Relaxed surfaces of AuO5Y2Al (P-6m2)

Miller indices refer to the conventional cell with roughly a = 3.5 Å, c = 11.9 Å. A slab's termination, or an adsorbate's site, needn't be the most stable one. Unless it was free, the lattice is the bulk crystal's, which may come from another functional.

A (10-10) slab (4 Al, 4 Au, 20 O and 8 Y atoms), relaxed in r2SCAN with the first 12 atoms held:
36
Lattice="3.5048 0 0 0 11.6808 0 0 0 26.4293" pbc="T T F"
Y 0 3.039 11.697
O 0 5.84 11.697
Y 0 8.642 11.697
O 1.752 4.053 12.709
Al 1.752 5.84 12.709
O 1.752 7.628 12.709
Au 0 0 13.721
O 0 2.022 13.721
O 0 9.659 13.721
Y 1.752 3.039 14.732
O 1.752 5.84 14.732
Y 1.752 8.642 14.732
O 0 2.024 7.835
O 0 9.657 7.835
Au 0 0 7.861
Y 1.752 3.031 8.662
Y 1.752 8.65 8.662
O 1.752 5.84 8.981
Al 0 5.84 9.694
O 0 4.013 9.75
O 0 7.667 9.75
Au 1.752 0 10.745
O 1.752 2.018 10.734
O 1.752 9.663 10.734
Al 0 5.84 15.603
O 0 4.043 15.785
O 0 7.638 15.785
Au 1.752 0 16.905
O 1.752 2.048 16.941
O 1.752 9.633 16.941
O 0 5.84 17.57
Y 0 3.183 17.804
Y 0 8.498 17.804
Al 1.752 5.84 18.358
O 1.752 4.177 18.833
O 1.752 7.503 18.833

A (11-20) slab (6 Al, 6 Au, 30 O and 12 Y atoms), relaxed in r2SCAN with the first 18 atoms held:
54
Lattice="6.0705 0 0 0 11.6808 0 0 0 24.062" pbc="T T F"
Au 0 0 11.155
O 0 2.022 11.155
Y 2.024 3.039 11.155
O 4.047 4.053 11.155
O 2.024 5.84 11.155
Al 4.047 5.84 11.155
O 4.047 7.628 11.155
Y 2.024 8.642 11.155
O 0 9.659 11.155
Au 3.035 0 12.907
O 3.035 2.022 12.907
Y 5.059 3.039 12.907
O 1.012 4.053 12.907
Al 1.012 5.84 12.907
O 5.059 5.84 12.907
O 1.012 7.628 12.907
Y 5.059 8.642 12.907
O 3.035 9.659 12.907
O 0.372 2.017 7.643
O 4.143 4.167 7.626
O 4.143 7.514 7.626
O 0.372 9.664 7.643
Au 0.332 0 7.688
Y 2.046 3.37 7.749
Y 2.046 8.311 7.749
O 2.139 5.84 8.126
Al 3.976 5.84 8.136
Y 5.113 2.833 9.229
Y 5.113 8.848 9.229
Au 2.967 0 9.264
O 2.991 2.057 9.255
O 2.991 9.624 9.255
O 0.93 4.037 9.461
O 0.93 7.644 9.461
Al 0.976 5.84 9.589
O 5.088 5.84 9.583
O 2.053 5.84 14.479
Al 4.011 5.84 14.473
O 3.966 4.037 14.601
O 3.966 7.644 14.601
Au 6.002 0 14.798
O 6.026 2.057 14.807
Y 2.077 2.833 14.833
Y 2.077 8.848 14.833
O 6.026 9.624 14.807
Al 0.941 5.84 15.926
O 5.174 5.84 15.936
Y 5.081 3.37 16.313
Y 5.081 8.311 16.313
Au 3.367 0 16.374
O 3.407 2.017 16.419
O 1.108 4.167 16.436
O 1.108 7.514 16.436
O 3.407 9.664 16.419

A (21-30) slab (9 Al, 9 Au, 45 O and 18 Y atoms), relaxed in r2SCAN with the first 27 atoms held:
81
Lattice="9.2728 0 0 0 11.6808 0 0 0 25.2425" pbc="T T F"
Au 8.61 0 11.092
O 8.61 2.022 11.092
O 8.61 9.659 11.092
Y 1.325 3.039 11.474
O 1.325 5.84 11.474
Y 1.325 8.642 11.474
O 3.312 4.053 11.856
Al 3.312 5.84 11.856
O 3.312 7.628 11.856
Au 5.299 0 12.239
O 5.299 2.022 12.239
O 5.299 9.659 12.239
Y 7.286 3.039 12.621
O 7.286 5.84 12.621
Y 7.286 8.642 12.621
O 0 4.053 13.004
Al 0 5.84 13.004
O 0 7.628 13.004
Au 1.987 0 13.386
O 1.987 2.022 13.386
O 1.987 9.659 13.386
Y 3.974 3.039 13.768
O 3.974 5.84 13.768
Y 3.974 8.642 13.768
O 5.961 4.053 14.151
Al 5.961 5.84 14.151
O 5.961 7.628 14.151
Au 0.163 0 7.748
O 0.188 2.047 7.713
O 0.188 9.634 7.713
Y 1.95 3.269 8.118
Y 1.95 8.412 8.118
O 3.977 4.171 8.309
O 3.977 7.51 8.309
O 1.908 5.84 8.408
Al 3.688 5.84 8.756
O 6.058 1.994 8.922
O 6.058 9.687 8.922
Au 6.081 0 8.967
Y 7.976 2.889 9.14
Y 7.976 8.792 9.14
O 8.089 5.84 9.484
O 0.64 4 9.626
O 0.64 7.681 9.626
Al 0.599 5.84 9.706
Au 2.627 0 9.833
O 2.646 2.057 9.827
O 2.646 9.624 9.827
Y 4.686 3.096 10.173
Y 4.686 8.584 10.173
O 4.484 5.84 10.403
O 6.626 4.059 10.742
Al 6.832 5.84 10.747
O 6.626 7.622 10.742
Au 7.862 0 14.667
O 7.878 2.023 14.686
O 7.878 9.658 14.686
O 0.717 5.84 14.773
Y 0.674 2.843 15.038
Y 0.674 8.838 15.038
Al 2.659 5.84 15.131
O 2.597 4.036 15.249
O 2.597 7.645 15.249
Au 4.654 0 15.813
O 4.684 2.085 15.854
O 6.597 5.84 15.898
O 4.684 9.596 15.854
Al 8.644 5.84 15.997
Y 6.669 3.249 16.104
Y 6.669 8.432 16.104
O 8.654 4.172 16.446
O 8.654 7.509 16.446
Au 1.662 0 16.84
O 3.495 5.84 16.809
O 1.667 2.016 16.879
O 1.667 9.665 16.879
Y 3.354 3.295 17.114
Y 3.354 8.386 17.114
Al 5.242 5.84 17.226
O 5.386 4.171 17.719
O 5.386 7.51 17.719

A (11-21) slab (12 Al, 12 Au, 60 O and 24 Y atoms), relaxed in r2SCAN with the first 42 atoms held:
108
Lattice="12.141 0 0 3.0353 11.8115 0 0 0 25.6981" pbc="T T F"
O 6.071 1.48 10.965
O 12.141 1.48 10.965
Y 2.024 2.486 11.116
Y 8.094 2.486 11.116
O 4.047 3.488 11.266
O 10.118 3.488 11.266
O 2.024 5.256 11.532
Al 4.047 5.256 11.532
O 8.094 5.256 11.532
Al 10.118 5.256 11.532
O 4.047 7.023 11.797
O 10.118 7.023 11.797
Y 8.094 8.026 11.947
Y 14.165 8.026 11.947
O 6.071 9.032 12.098
O 12.141 9.032 12.098
Au 6.071 11.032 12.398
Au 12.141 11.032 12.398
O 3.035 1.22 12.698
O 9.106 1.22 12.698
Y 5.059 2.226 12.849
Y 11.129 2.226 12.849
O 1.012 3.228 12.999
O 7.082 3.228 12.999
O 5.059 4.996 13.265
Al 7.082 4.996 13.265
O 11.129 4.996 13.265
Al 13.153 4.996 13.265
O 7.082 6.763 13.53
O 13.153 6.763 13.53
Y 5.059 7.766 13.68
Y 11.129 7.766 13.68
O 3.035 8.772 13.831
O 9.106 8.772 13.831
Au 3.035 10.772 14.131
Au 9.106 10.772 14.131
O 6.071 0.96 14.431
O 12.141 0.96 14.431
Y 2.024 1.966 14.582
Y 8.094 1.966 14.582
O 4.047 2.968 14.732
O 10.118 2.968 14.732
O 4.039 4.242 7.606
O 11.215 4.397 7.668
Y 2.016 3.589 7.756
O 4.137 7.516 8.218
O 10.466 7.562 8.274
Al 3.916 5.807 8.444
Al 10.434 5.792 8.418
O 2.091 5.753 8.492
Y 8.269 8.174 8.539
Y 14.179 8.261 8.521
O 12.581 9.629 8.601
O 8.677 5.803 8.666
O 6.574 9.643 8.701
O 2.979 1.926 8.932
Au 6.307 11.659 8.863
Au 12.423 11.577 9.032
O 9.26 1.715 9.365
Y 11.008 2.931 9.367
Y 5.058 3.032 9.37
O 1.024 3.709 9.596
O 7.012 3.779 9.58
O 4.802 5.365 9.881
Al 7.439 5.44 9.866
Al 13.129 5.51 10.001
O 6.98 7.187 10.013
Y 5.159 8.531 10.034
O 11.243 5.407 10.059
O 13.07 7.317 10.12
Y 11.242 8.665 10.071
O 3.027 9.265 10.217
O 9.079 9.256 10.237
Au 3.021 11.288 10.598
Au 9.056 11.291 10.609
O 2.042 4.656 14.848
Al 4.053 4.746 14.86
O 7.992 4.793 14.875
Al 10.431 4.674 14.955
O 3.917 6.521 15.177
O 10.225 6.401 15.438
Y 8.138 7.414 15.573
Y 2.077 7.653 15.586
O 12.12 8.531 15.63
O 6.07 8.28 15.689
Au 6.051 10.307 15.725
O 3.012 0.52 15.817
Au 12.252 10.556 15.826
O 9.301 0.712 16.031
Y 5.169 1.686 16.292
Y 11.146 1.682 16.323
O 11.575 4.099 16.254
Al 6.926 4.518 16.317
O 5.129 4.678 16.339
Al 13.271 4.497 16.434
O 7.047 2.778 16.477
O 1.772 2.858 16.92
O 13.145 6.177 17.003
Y 5.071 6.875 17.025
O 7.19 6.073 17.128
Y 11.161 7.377 17.11
O 9.353 8.563 17.15
O 3.375 8.209 17.314
Au 3.326 10.208 17.471
Au 8.467 10.413 17.535
O 0.245 0.414 17.67
Y 2.325 0.892 17.798
O 4.526 0.444 18.017
